Relaxed structures: FeTi on amorphous ZrO2

The learned potential PET-MAD made the oxide and the electrode by melting and quenching. DFT then relaxed the atoms toward forces of 0.1 eV/Å.

A periodic stack of oxide and electrode (Fe41O84Ti41Zr42), relaxed in r2SCAN:
208
Lattice="10.5 0 0 0 10.5 0 0 0 24.197" pbc="T T T"
Zr 1.667 2.428 0.188
Zr 1.605 7.977 0.221
Zr 9.379 0.16 0.349
O 10.406 8.991 0.418
Zr 7.203 3.048 0.656
O 2.963 4.024 0.739
Zr 9.577 5.184 0.669
O 3.3 6.547 1.111
O 5.262 9.825 1.075
O 3.042 1.219 1.152
O 0.662 6.385 1.162
O 0.503 3.84 1.41
O 5.852 7.144 1.356
O 0.428 1.268 1.525
O 2.642 9.07 1.501
O 7.881 9.241 1.451
O 5.715 1.8 1.627
O 5.64 4.364 1.593
O 8.568 6.648 1.701
O 8.302 1.432 1.773
O 8.382 4.156 2.075
Zr 2.035 5.159 2.196
Zr 6.638 0.058 2.488
Zr 4.162 7.977 2.522
Zr 2.032 0.314 2.687
Zr 6.885 5.823 2.72
Zr 9.986 2.62 2.961
Zr 9.103 8.242 3.022
O 0.377 9.293 3.199
Zr 5.06 3.036 3.262
O 3.397 4.297 3.505
O 2.577 6.87 3.551
O 3.568 1.576 3.726
O 5.479 9.244 3.671
O 5.127 6.594 3.75
O 0.672 4.255 3.895
O 8.13 9.904 3.94
O 0.962 1.572 4.014
O 6.575 4.196 4.023
O 2.911 9.496 3.994
O 7.612 7.22 4.06
O 6.048 1.323 4.189
O 10.242 7.019 4.403
O 9.123 2.091 4.725
Zr 1.348 8.234 4.732
Zr 2.452 3.008 5.084
Zr 4.275 0.057 5.201
Zr 3.683 5.776 5.206
Zr 7.671 0.828 5.382
Zr 6.181 7.934 5.406
O 4.515 3.671 5.584
Zr 0.158 5.279 5.732
O 2.509 1.04 5.96
O 1.837 6.642 6.037
O 4.203 8.439 5.953
O 5.587 6.077 6.131
O 0.702 9.569 6.123
Zr 0.274 1.147 6.162
Zr 6.575 4.188 6.2
O 8.622 4.862 6.179
O 6.302 9.92 6.203
O 0.716 3.18 6.326
O 6.864 2.212 6.761
O 8.885 0.46 6.967
Fe 3.868 3.718 7.511
Fe 3.174 0.817 7.701
Ti 2.268 6.331 7.948
Ti 4.226 9.095 7.882
Ti 1.354 9.698 7.981
Ti 7.226 9.683 8.031
Ti 1.56 3.466 8.141
Ti 8.582 5.366 8.062
Ti 5.255 6.241 8.071
Ti 5.494 2.129 8.333
Ti 8.408 2.187 8.269
Fe 7.218 7.391 8.66
Ti 9.528 7.972 8.744
Fe 9.422 0.237 8.817
Fe 0.168 5.681 8.798
Fe 6.439 4.567 8.91
Fe 0.91 1.605 9.403
Fe 1.544 8.013 9.414
Fe 4.943 0.103 9.562
Fe 3.307 1.992 9.615
Fe 7.089 0.732 9.77
Ti 4.053 4.325 9.851
Fe 2.644 10.204 9.932
Ti 10.156 3.741 10.334
Ti 3.789 7.603 10.254
Ti 7.268 3.135 10.543
Fe 1.908 5.675 10.457
Ti 6.368 8.592 10.599
Fe 8.534 9.367 10.615
Ti 0.344 10.061 10.633
Ti 8.02 6 10.711
Fe 5.64 6.072 10.794
Fe 9.14 1.489 10.947
Fe 1.931 3.568 11.034
Ti 0.075 7.201 11.107
Fe 4.97 2.05 11.213
Fe 2.335 1.386 11.682
Ti 4.029 10.117 11.845
Fe 2.188 7.828 12.061
Ti 6.919 0.81 12.207
Ti 5.46 4.077 12.41
Ti 3.397 5.806 12.431
Fe 8.778 7.566 12.364
Fe 4.905 8.078 12.551
Fe 1.414 9.817 12.613
Fe 6.994 9.115 12.926
Ti 9.329 10.025 12.909
Ti 0.443 1.964 13.021
Ti 0.486 5.191 12.963
Ti 8.402 3.795 13.1
Ti 6.743 6.592 13.057
Fe 2.156 3.675 13.32
Ti 3.769 2.024 13.585
Fe 8.618 1.679 14.024
Ti 0.48 7.925 13.97
Fe 5.115 10.455 13.954
Fe 2.517 0.239 14.164
Fe 8.789 5.944 14.257
Ti 3.319 8.434 14.298
Ti 6.344 2.395 14.443
Fe 4.879 6.339 14.399
Fe 2.275 6.099 14.567
Fe 8.593 8.278 14.695
Fe 10.281 3.749 14.77
Fe 3.998 4.224 14.838
Fe 6.398 4.682 14.943
Fe 5.866 8.476 14.859
Fe 0.18 10.328 14.901
Ti 7.521 10.307 15.148
Fe 1.704 2.011 15.4
Ti 10.283 6.141 15.792
Ti 7.066 6.788 15.946
Ti 1.78 4.202 15.969
Ti 9.921 1.649 16.141
Ti 8.157 3.897 16.077
Fe 1.79 8.196 16.139
Ti 4.489 0.026 16.189
Ti 3.849 6.397 16.286
Fe 2.089 10.377 16.416
Fe 6.934 1.583 16.568
Ti 10.001 8.838 16.557
Ti 4.923 3.556 16.758
O 5.141 1.624 17.302
O 2.527 7.138 17.65
O 9.974 6.859 17.71
O 6.797 7.082 17.868
O 8.288 4.195 18.136
O 1.554 4.375 18.057
O 4.623 5.166 18.055
Zr 6.914 9.199 18.088
O 2.742 0.457 18.156
Zr 1.564 2.112 18.181
O 10.015 2.058 18.158
O 9.08 9.375 18.204
O 4.871 9.575 18.197
Zr 7.951 2.03 18.687
Zr 10.11 5.002 18.684
Zr 2.835 8.946 18.683
Zr 6.678 5.292 18.854
Zr 2.929 5.696 19.073
Zr 4.643 0.999 19.288
O 3.34 2.68 19.268
O 6.284 3.169 19.46
O 6.699 0.394 19.587
Zr 9.682 8.034 19.573
O 1.043 9.126 19.691
O 0.776 6.44 19.949
O 8.62 6.102 19.988
O 7.602 8.504 20.033
O 3.615 7.397 20.068
O 10.441 4.034 20.481
O 3.391 10.033 20.532
O 1.256 1.657 20.625
O 8.802 1.285 20.787
O 2.662 4.788 20.824
O 6.105 5.457 20.816
O 4.758 1.846 21.186
Zr 2.896 2.826 21.308
Zr 7.851 10.049 21.302
O 9.75 9.284 21.355
Zr 1.097 10.311 21.386
O 8.034 3.779 21.546
Zr 6.04 3.421 21.577
Zr 0.987 5.515 21.741
Zr 9.747 2.716 21.879
Zr 7.8 5.951 21.902
Zr 3.744 8.339 21.869
O 4.345 4.103 22.584
O 7.633 7.792 22.647
O 1.188 3.579 22.685
O 2.177 6.838 22.711
O 5.191 9.727 22.707
O 2.188 9.311 22.814
O 9.713 5.748 22.866
O 0.089 1.002 23.037
O 2.936 1.562 22.957
O 4.927 7.185 23.108
O 6.175 2.143 23.325
O 7.779 10.372 23.327
O 6.797 4.92 23.567
Zr 4.649 0.882 23.915
O 9.037 3.156 23.883
Zr 6.431 8.509 24.041
Zr 4.641 5.358 24.144

A periodic stack of oxide and electrode (Fe41O84Ti41Zr42), relaxed in r2SCAN:
208
Lattice="10.5 0 0 0 10.5 0 0 0 24.8905" pbc="T T T"
O 10.445 8.392 0.05
Zr 0.567 10.339 0.072
Zr 6.567 8.645 0.22
Zr 3.995 0.077 0.344
Zr 7.881 1.944 0.378
Zr 3.622 3.55 0.837
O 6.999 0.112 0.949
O 7.455 3.988 0.973
O 5.874 6.8 1.064
O 1.815 2.743 1.205
O 10.23 4.989 1.192
O 9.752 2.492 1.336
Zr 9.665 6.901 1.322
O 4.855 9.096 1.427
O 2.257 10.421 1.48
O 4.637 1.754 1.556
O 8.13 8.418 1.66
O 2.466 7.56 1.829
O 10.435 0.059 2.152
O 3.839 5.027 2.172
Zr 4.289 7.267 2.432
Zr 8.4 10.194 2.526
O 7.732 1.857 2.618
Zr 8.773 3.89 2.707
Zr 1.066 1.868 2.855
O 8.577 6.006 2.927
O 0.026 7.762 2.96
Zr 1.709 8.97 3.081
Zr 5.655 1.421 3.312
O 6.685 10.142 3.631
O 2.842 2.742 3.703
O 10.489 3.265 3.77
O 3.569 8.597 3.867
O 5.728 3.32 3.956
Zr 3.885 4.453 4.228
O 4.992 6.25 4.248
O 1.557 0.469 4.352
Zr 9.159 7.201 4.444
O 9.093 9.476 4.45
O 4.401 0.56 4.671
O 8.227 4.002 4.706
O 1.304 8.538 5.22
O 7.39 7.657 5.309
O 2.599 5.25 5.526
O 10.267 5.957 5.492
Zr 3.001 1.733 5.633
Zr 7.158 9.887 5.581
O 7.005 1.437 5.8
Zr 6.663 3.461 5.919
Zr 10.124 3.804 5.897
Zr 3.385 9.369 5.889
Zr 0.068 10.164 5.983
O 4.404 3.373 6.069
Zr 5.613 6.933 6.092
O 1.526 2.978 6.21
O 9.983 1.619 6.286
O 3.581 7.391 6.442
O 5.511 9.043 6.359
Zr 1.522 6.675 6.622
O 8.68 9.904 6.904
O 1.967 0.296 7.028
O 6.462 5.333 6.953
O 8.378 3.39 7.163
Ti 2.97 4.111 7.377
Ti 8.35 1.369 7.673
Ti 0.896 1.939 7.926
Fe 3.535 7.987 8.236
Ti 5.444 9.337 8.402
Fe 0.999 4.743 8.539
Ti 1.308 9.414 8.607
Ti 3.414 0.709 8.723
Ti 9.246 4.053 8.754
Ti 8.695 9.341 8.791
Ti 6.845 5.973 8.944
Fe 3.428 5.353 9.274
Fe 1.877 7.056 9.353
Fe 6.874 0.646 9.497
Ti 10.138 6.705 9.518
Fe 9.625 0.752 9.572
Fe 2.513 3.024 9.564
Ti 5.36 2.625 9.876
Fe 0.201 2.934 10.105
Fe 6.824 8.432 10.121
Fe 1.46 0.937 10.28
Fe 2.907 9.425 10.298
Fe 5.833 4.867 10.437
Ti 4.722 7.31 10.373
Fe 8.697 5.016 10.655
Fe 1.17 4.909 10.83
Ti 8.116 2.591 10.954
Ti 5.063 10.17 11.043
Fe 8.621 7.711 11.051
Ti 0.067 9.197 11.149
Fe 3.72 1.575 11.27
Ti 3.597 4.464 11.529
Ti 2.189 7.172 11.633
Ti 8.069 10.419 11.558
Fe 1.691 2.725 11.812
Fe 10.281 1.383 11.854
Ti 7.219 6.07 12.054
Fe 6.217 1.375 12.274
Fe 10.122 3.701 12.342
Ti 2.158 0.083 12.49
Ti 10.195 6.237 12.453
Fe 4.769 6.343 12.651
Fe 3.785 8.427 12.724
Ti 6.17 3.587 12.79
Ti 6.28 8.469 12.889
Fe 8.738 8.4 13.156
Fe 1.835 4.626 13.283
Fe 8.35 4.502 13.538
Fe 9.888 10.466 13.46
Fe 4.653 0.069 13.604
Ti 3.486 2.335 13.689
Fe 0.732 2.398 13.939
Ti 0.868 8.388 13.945
Fe 7.256 10.352 13.939
Ti 8.682 2.087 14.058
Fe 2.437 6.618 14.067
Ti 4.304 4.91 14.396
Fe 6.571 6.105 14.413
Fe 8.816 6.745 14.595
Fe 3.006 9.35 14.73
Fe 5.934 1.669 14.792
Ti 0.109 4.621 14.877
Ti 1.118 0.562 15.068
Ti 4.623 7.729 15.102
Fe 6.418 3.733 15.312
Fe 9.451 9.176 15.318
Fe 3.49 0.857 15.689
Fe 2.158 3.423 15.71
Ti 7.328 8.203 15.976
Fe 7.569 0.162 16.149
Ti 8.282 5.194 16.236
Ti 2.59 5.813 16.174
Ti 10.355 7.151 16.345
Fe 10.203 2.687 16.441
Fe 5.518 5.884 16.399
Ti 4.242 3.105 16.522
Ti 5.322 10.456 16.624
Ti 7.677 2.472 16.748
Ti 9.709 0.374 16.931
Ti 2.164 9.138 16.926
Ti 1.895 1.561 17.504
O 1.549 6.758 17.659
O 9.365 6.15 17.851
Ti 5.338 7.434 17.92
Zr 0.489 4.694 17.999
O 7.224 7.942 18.086
O 0.455 2.631 18.33
O 3.54 8.451 18.374
O 4.528 3.273 18.461
Zr 6.066 4.516 18.542
O 7.357 2.808 18.604
Zr 7.505 9.889 18.744
O 5.494 10.342 18.673
O 9.358 0.429 18.858
O 2.67 1.587 19.307
O 4.735 6.194 19.45
Zr 2.727 6.811 19.415
Zr 9.194 2.502 19.463
Zr 3.624 10.288 19.51
Zr 8.428 6.779 19.6
O 2.04 4.903 19.697
O 9.2 8.62 19.758
O 9.691 4.43 19.999
Zr 3.307 3.304 20.062
O 7.136 5.269 20.182
Zr 0.183 9.934 20.165
O 1.491 8.098 20.385
O 6.679 7.749 20.716
O 10.255 1.321 21.038
O 7.414 0.021 21.077
O 4.273 9.04 21.199
O 2.087 10.355 21.162
O 8.098 2.631 21.252
O 4.781 4.169 21.272
O 4.238 1.643 21.406
Zr 5.613 6.107 21.481
O 9.03 6.528 21.623
O 3.36 6.569 21.707
O 2.136 3.292 21.853
Zr 8.784 4.407 21.942
Zr 6.192 9.222 22.015
Zr 2.473 8.522 22.17
O 10.205 9.595 22.307
Zr 8.756 0.952 22.43
Zr 2.373 1.388 22.499
Zr 1.934 5.261 22.585
Zr 5.366 2.791 22.736
O 6.878 4.704 22.724
O 1.137 7.162 22.936
O 0.044 4.743 22.984
Zr 9.537 7.835 23.066
O 5.838 7.106 23.261
O 7.777 8.997 23.36
O 6.824 1.647 23.462
O 9.032 2.935 23.662
O 5.228 9.728 23.821
O 2.423 9.932 23.781
O 0.934 1.629 23.887
O 3.811 1.876 23.964
O 5.031 4.127 24.351
O 2.291 4.541 24.373
O 9.19 0.489 24.49
O 8.408 6.595 24.513
Zr 0.301 3.525 24.737
Zr 6.641 5.451 24.669

A periodic stack of oxide and electrode (Fe41O84Ti41Zr42), relaxed in r2SCAN:
208
Lattice="10.5 0 0 0 10.5 0 0 0 24.9892" pbc="T T T"
O 9.13 4.234 0.114
Zr 8.4 9.258 0.143
O 4.147 3.186 0.243
Zr 6.61 6.228 0.217
O 4.901 10.144 0.18
Zr 8.085 2.405 0.287
Zr 1.798 5.587 0.302
Zr 3.798 8.485 0.291
O 0.671 0.996 0.476
Zr 2.22 2.326 0.836
O 4.853 6.772 0.941
O 8.617 0.584 1.035
O 6.211 1.644 0.95
O 6.814 4.264 1.191
O 8.151 6.613 1.518
O 2.474 7.206 1.51
O 6.84 8.985 1.505
O 0.19 6.058 1.689
O 2.006 4.137 1.752
O 3.812 1.346 1.995
Zr 5.231 3.326 1.978
O 9.547 8.923 1.964
Zr 9.08 4.856 2.105
Zr 5.678 0.028 2.284
Zr 10.192 0.547 2.344
O 9.045 2.727 2.264
O 4.15 9.061 2.521
O 1.342 1.805 2.76
Zr 0.74 7.643 2.798
O 1.287 9.649 2.93
O 4.193 4.77 3.084
Zr 4.098 6.878 3.061
Zr 7.8 8.022 3.11
O 6.165 6.722 3.212
O 6.01 2.084 3.447
Zr 2.717 0.501 3.554
O 7.768 4.524 3.816
O 7.014 9.835 3.818
O 0.02 4.161 3.916
Zr 2.136 4.216 4
O 2.12 6.509 3.97
O 9.638 7.287 4.038
O 9.571 0.956 4.235
O 3.249 2.564 4.429
Zr 9.051 2.958 4.471
O 4.453 0.206 4.713
Zr 6.378 5.693 5.017
O 4.477 6.641 5.161
O 7.332 7.611 5.209
Zr 5.128 2.178 5.271
O 1.878 0.262 5.417
O 5.489 4.061 5.948
Zr 6.959 9.649 5.874
O 2.18 4.576 6.023
Zr 9.207 7.091 6.148
O 6.728 1.128 6.204
O 8.125 5.361 6.231
Zr 0.039 0.479 6.284
O 9.754 2.464 6.324
O 9.085 9.34 6.296
Zr 2.772 6.618 6.488
Zr 3.531 10.25 6.617
O 0.6 6.738 6.7
O 5.265 9.012 6.718
O 2.529 8.613 7.018
O 4.334 1.698 7.267
Ti 4.96 3.859 7.956
Ti 1.711 4.259 7.966
Ti 7.775 5.06 8.107
Ti 6.409 1.165 8.282
Ti 9.607 2.521 8.292
Ti 5.721 7.847 8.306
Ti 8.905 9.263 8.332
Fe 0.675 0.461 8.517
Ti 0.381 6.798 8.677
Ti 2.986 1.651 8.925
Fe 3.239 6.236 8.892
Ti 2.319 9.011 8.973
Fe 7.108 3.024 9.174
Fe 8.273 7.105 9.153
Fe 9.645 4.625 9.504
Fe 5.71 5.422 9.484
Fe 8.71 0.724 9.552
Fe 6.779 9.391 9.606
Fe 3.284 3.843 9.672
Fe 1.011 2.884 9.858
Fe 0.108 8.88 9.944
Fe 1.365 5.26 10.205
Fe 4.359 8 10.214
Ti 4.75 10.369 10.588
Ti 0.486 0.75 10.73
Ti 5.353 2.847 10.766
Fe 7.689 4.761 10.818
Fe 6.899 1.02 10.933
Fe 8.682 2.66 10.865
Ti 9.453 6.646 11.118
Ti 6.624 7.141 11.108
Ti 1.711 7.374 11.15
Ti 3.968 5.663 11.191
Fe 2.922 1.87 11.315
Ti 8.482 9.41 11.33
Fe 2.25 9.742 11.64
Ti 10.34 3.779 11.848
Fe 2.111 4.074 12.135
Fe 6.164 9.175 12.28
Fe 5.786 4.97 12.372
Fe 7.068 2.98 12.718
Ti 3.942 8.389 12.665
Fe 0.037 9.578 12.682
Ti 9.147 1.282 12.822
Fe 3.881 0.475 12.853
Ti 8.213 5.112 13.113
Fe 8.229 7.63 13.141
Ti 6.187 0.901 13.243
Ti 1.646 1.825 13.312
Ti 4.136 3.296 13.269
Fe 3.281 5.904 13.277
Ti 0.209 6.069 13.523
Fe 1.697 7.727 13.571
Ti 5.973 6.89 13.784
Fe 8.039 9.961 13.9
Ti 2.078 9.752 14.459
Fe 6.589 4.328 14.707
Fe 7.994 2.227 14.824
Ti 10.207 3.199 14.817
Ti 9.835 8.627 14.772
Ti 2.168 4.966 14.95
Fe 10.193 0.645 14.964
Fe 3.775 0.902 15.025
Fe 4.62 4.968 15.089
Fe 3.638 7.438 15.1
Ti 5.114 9.379 15.192
Fe 8.241 6.161 15.272
Fe 7.284 8.369 15.504
Ti 5.528 2.294 15.634
Fe 3.119 2.958 15.819
Fe 10.328 5.721 15.765
Fe 1.237 7.468 15.852
Fe 1.548 1.108 16.043
Ti 8.162 0.184 16.195
Ti 5.626 6.582 16.416
Ti 8.05 4.014 16.495
Fe 3.093 9.331 16.786
Ti 8.524 7.565 17.14
Ti 0.733 9.767 17.133
Ti 1.263 3.325 17.164
Ti 2.528 7.01 17.584
Zr 4.179 4.239 17.698
Ti 3.543 0.949 17.757
O 4.634 6.521 18.079
O 7.927 0.343 18.162
O 2.289 4.926 18.234
O 7.823 3.333 18.308
Zr 6.473 1.779 18.428
Zr 4.875 8.734 18.46
O 0.277 3.317 18.925
O 7.953 8.095 18.941
O 5.183 0.21 19.103
O 4.599 2.732 19.065
O 0.331 10.179 19.069
O 1.427 7.266 19.226
O 9.503 5.601 19.512
O 2.751 0.558 19.704
Zr 8.858 9.874 19.689
Zr 0.992 5.274 19.75
Zr 8.829 3.705 19.999
Zr 1.872 9.112 20.123
Zr 0.969 1.703 20.152
O 3.833 8.366 20.254
O 7.117 5.027 20.361
O 9.3 1.518 20.477
Zr 8.036 6.801 20.601
Zr 4.348 1.534 20.764
O 6.5 2.204 20.753
O 2.568 2.733 20.922
O 9.7 8.307 20.92
O 7.586 10.083 21.239
O 6.304 7.6 21.337
O 0.284 3.783 21.361
O 2.054 5.673 21.392
O 4.483 5.181 21.521
O 1.065 0.236 21.681
Zr 3.756 7.016 21.871
O 8.302 3.582 21.993
Zr 6.19 4.097 22.02
O 1.888 8.138 21.96
Zr 7.972 1.411 22.211
O 9.183 6.083 22.192
O 5.026 0.3 22.336
O 4.485 2.86 22.494
Zr 2.813 4.094 22.5
Zr 0.057 7.593 22.645
Zr 6.264 9.11 22.66
Zr 9.908 4.274 23.177
O 4.55 8.136 23.356
O 6.509 5.282 23.525
O 9.392 2.032 23.624
O 6.722 2.497 23.57
Zr 1.192 0.08 23.721
O 7.431 0.001 23.756
O 3.107 5.857 23.758
O 10.005 9.142 23.805
O 2.829 1.263 24.043
O 0.353 6.074 23.971
O 1.459 3.71 24.097
O 7.291 7.89 24.068
Zr 4.948 1.471 24.174
O 2.075 9.035 24.526

A periodic stack of oxide and electrode (Fe41O84Ti41Zr42), relaxed in r2SCAN:
208
Lattice="10.5 0 0 0 10.5 0 0 0 24.8389" pbc="T T T"
Zr 4.393 0.714 0.012
O 4.425 2.83 0.249
Zr 6.72 5.982 0.484
O 2.389 0.88 0.578
Zr 3.405 7.691 0.563
Zr 8.504 9.498 0.571
Zr 9.747 4.548 0.691
O 8.387 2.752 0.79
O 0.97 3.195 0.963
O 4.568 9.364 0.965
O 0.566 5.821 1.239
O 1.713 8.645 1.162
O 10.315 0.401 1.26
Zr 6.32 2.604 1.272
O 4.967 6.606 1.422
O 7.041 8.284 1.519
O 9.621 8.294 1.752
O 7.701 0.278 1.88
O 5.197 1.134 2.01
O 6.116 4.546 1.963
O 8.299 5.76 1.97
O 3.06 4.321 2.123
Zr 1.693 10.384 2.268
Zr 9.213 1.657 2.561
Zr 0.758 7.251 2.641
Zr 5.827 9.8 2.704
O 9.67 3.704 2.837
O 2.926 7.159 2.777
Zr 4.337 5.521 3.068
O 7.277 2.503 3.243
Zr 1.385 3.615 3.178
Zr 8.208 7.665 3.221
O 0.835 1.547 3.381
O 3.397 10.384 3.519
Zr 7.618 4.528 3.562
O 1.331 9.034 3.755
O 1.105 5.494 3.858
O 5.106 8.268 4.064
O 7.433 9.216 4.105
O 9.899 7.488 4.266
O 5.556 4.417 4.353
O 9.046 1.121 4.478
O 3.027 2.899 4.462
O 7.43 6.287 4.511
O 5.762 0.476 4.566
Zr 3.095 8.309 4.586
O 3.481 5.895 5.036
Zr 3.851 1.183 5.061
Zr 7.309 1.876 5.348
O 0.455 3.506 5.462
Zr 0.299 1.455 5.612
O 7.989 3.889 5.618
Zr 6.17 9.223 5.841
Zr 1.398 5.469 5.912
O 1.628 7.604 5.966
O 4.005 9.575 6.006
Zr 4.55 4.38 6.151
O 5.279 2.368 6.311
Zr 10.117 8.19 6.382
O 7.332 0.267 6.565
O 2.326 1.063 6.576
O 9.88 5.828 6.551
O 7.882 8.034 6.607
O 10.214 10.223 6.59
Zr 7.753 5.886 6.659
O 5.729 5.846 6.839
Ti 9.493 3.488 7.029
O 2.662 4.287 7.056
Ti 8.695 0.727 7.862
Ti 3.53 9.807 7.911
Ti 2.381 2.499 8.005
Fe 1.581 7.671 7.977
Ti 0.856 10.453 8.296
Ti 5.659 1.888 8.361
Ti 10.267 6.026 8.572
Ti 7.733 8.477 8.602
Fe 0.152 2.211 8.709
Ti 2.75 5.439 8.77
Ti 5.454 6.205 8.76
Fe 5.438 9.351 8.763
Fe 3.612 7.887 9.377
Fe 10.02 8.183 9.382
Fe 4.599 3.352 9.509
Fe 8.381 2.214 9.566
Ti 7.773 4.314 9.589
Fe 7.732 6.509 9.641
Fe 1.711 9.255 9.917
Fe 6.8 0.133 9.989
Fe 1.378 6.86 10.241
Fe 2.183 1.855 10.33
Ti 0.901 4.026 10.433
Ti 9.477 10.279 10.571
Ti 4.126 0.288 10.736
Fe 10.358 2.003 10.936
Fe 5.684 5.062 10.885
Fe 3.641 5.871 10.9
Ti 5.687 8.103 10.892
Ti 6.184 2.393 11.094
Ti 9.74 6.364 11.3
Fe 8.225 8.398 11.314
Ti 3.506 3.54 11.716
Ti 2.81 8.234 11.673
Fe 8.164 1.308 11.781
Fe 0.204 8.49 11.875
Ti 1.401 0.147 12.207
Ti 7.326 6.033 12.197
Fe 6.493 10.341 12.217
Ti 8.825 3.479 12.281
Ti 1.577 5.875 12.841
Fe 3.096 1.435 12.934
Ti 1.09 3.014 13.045
Fe 4.43 9.334 12.968
Ti 4.423 6.531 13.1
Fe 6.621 8.143 13.197
Fe 8.551 9.779 13.166
Fe 9.926 1.096 13.278
Fe 9.131 7.468 13.42
Ti 5.814 4.091 13.527
Ti 5.035 1.454 13.593
Fe 9.686 5.242 13.715
Fe 2.359 8.052 13.988
Ti 7.638 1.613 14.198
Fe 3.338 3.771 14.372
Ti 0.27 9.224 14.462
Fe 7.94 4.18 14.6
Fe 1.366 1.556 14.828
Fe 9.786 2.948 14.836
Ti 6.235 9.767 14.786
Fe 2.792 5.821 14.898
Ti 6.921 6.577 14.872
Ti 3.23 10.1 14.864
Fe 0.363 6.802 14.954
Fe 4.615 7.773 15.182
Fe 8.302 8.621 15.3
Fe 9.601 0.701 15.627
Fe 5.801 3.136 15.616
Ti 0.886 4.518 15.708
Ti 3.486 2.337 16.144
Fe 5.734 1.062 16.2
Ti 4.697 5.493 16.297
Fe 7.075 4.962 16.523
Ti 1.989 7.675 16.52
Ti 9.177 6.76 16.585
Ti 8.282 2.605 16.737
Ti 1.228 0.151 16.768
Ti 6.133 8.164 16.906
Fe 10.286 8.826 16.869
Fe 4.48 9.968 16.957
Ti 8.115 10.21 17.102
O 0.698 4.633 17.759
O 8.29 5.505 18.031
O 3.273 2.981 18.086
O 4.359 5.726 18.34
O 1.409 0.878 18.484
O 2.144 7.068 18.463
Zr 2.533 4.774 18.623
O 8.608 2.903 18.747
O 4.039 9.627 18.812
O 7.897 0.463 18.949
Zr 6.389 5.709 18.903
O 6.006 7.747 18.896
Zr 3.417 1.121 19.038
Zr 9.763 4.607 19.223
Zr 10.007 1.08 19.25
Zr 0.44 8.146 19.304
Zr 3.891 7.675 19.54
Zr 6.172 9.83 19.51
O 5.455 1.245 19.854
O 0.43 2.841 19.987
O 9.96 6.552 19.98
Zr 7.109 2.321 20.177
O 6.216 4.194 20.168
O 10.321 9.884 20.338
O 2.119 4.851 20.583
O 2.695 0.776 20.813
O 2.26 8.04 20.844
O 7.506 9.198 21.009
O 4.581 6.404 21.136
O 4.883 8.974 21.053
O 9.371 4.392 21.267
O 8.612 1.411 21.388
O 7.31 6.37 21.619
Zr 0.78 3.63 21.835
O 6.577 2.844 22.097
Zr 2.644 9.774 22.072
Zr 9.155 9.844 22.099
Zr 5.797 4.795 22.296
Zr 9.347 6.257 22.272
Zr 6.25 8.048 22.26
Zr 2.804 6.261 22.408
O 10.011 8.093 22.371
O 0.838 5.511 22.689
O 3.903 4.511 22.813
O 0.924 0.022 22.932
O 4.146 0.038 23.085
O 1.911 2.729 23.312
O 3.143 8.061 23.352
Zr 7.941 2.281 23.454
O 9.917 3.089 23.575
O 7.623 8.868 23.596
O 5.715 6.625 23.663
O 9.073 0.512 23.883
O 6.697 4.205 24.197
O 8.757 5.841 24.193
Zr 0.59 1.4 24.339
O 6.443 1.313 24.44
O 2.825 5.891 24.547
Zr 2.822 3.903 24.808
